Relaxed crystal structures

Zn3Al2SeS5 (R3), relaxed in r2SCAN+rVV10:
{"group": "R3", "cell": {"a": 6.593, "c": 18.326}, "sites": [["Zn", "9b", 0.0057, 0.3234, 0], ["Al", "3a", 0, 0, 0.1647], ["Al", "3a", 0, 0, 0.5023], ["Se", "3a", 0, 0, 0.9425], ["S", "3a", 0, 0, 0.2892], ["S", "3a", 0, 0, 0.6273], ["S", "9b", 0.0191, 0.3358, 0.1271]]}

KTlS3 (Cmc21), relaxed in r2SCAN+rVV10:
{"group": "Cmc2_1", "cell": {"a": 7.011, "b": 10.097, "c": 7.427}, "sites": [["K", "4a", 0, 0.4304, 0.11], ["Tl", "4a", 0, 0.1007, 0.3272], ["S", "4a", 0, 0.2159, 0.7856], ["S", "8b", 0.2372, 0.1747, -0.0537]]}

CuAlP2S6 (R3), relaxed in r2SCAN+rVV10:
{"group": "R3", "cell": {"a": 5.952, "c": 19.341}, "sites": [["Cu", "3a", 0, 0, 0], ["Al", "3a", 0, 0, 0.4106], ["P", "3a", 0, 0, 0.6802], ["P", "3a", 0, 0, 0.793], ["S", "9b", 0.0055, 0.3501, 0.1514], ["S", "9b", 0.0191, 0.6426, 0.9856]]}
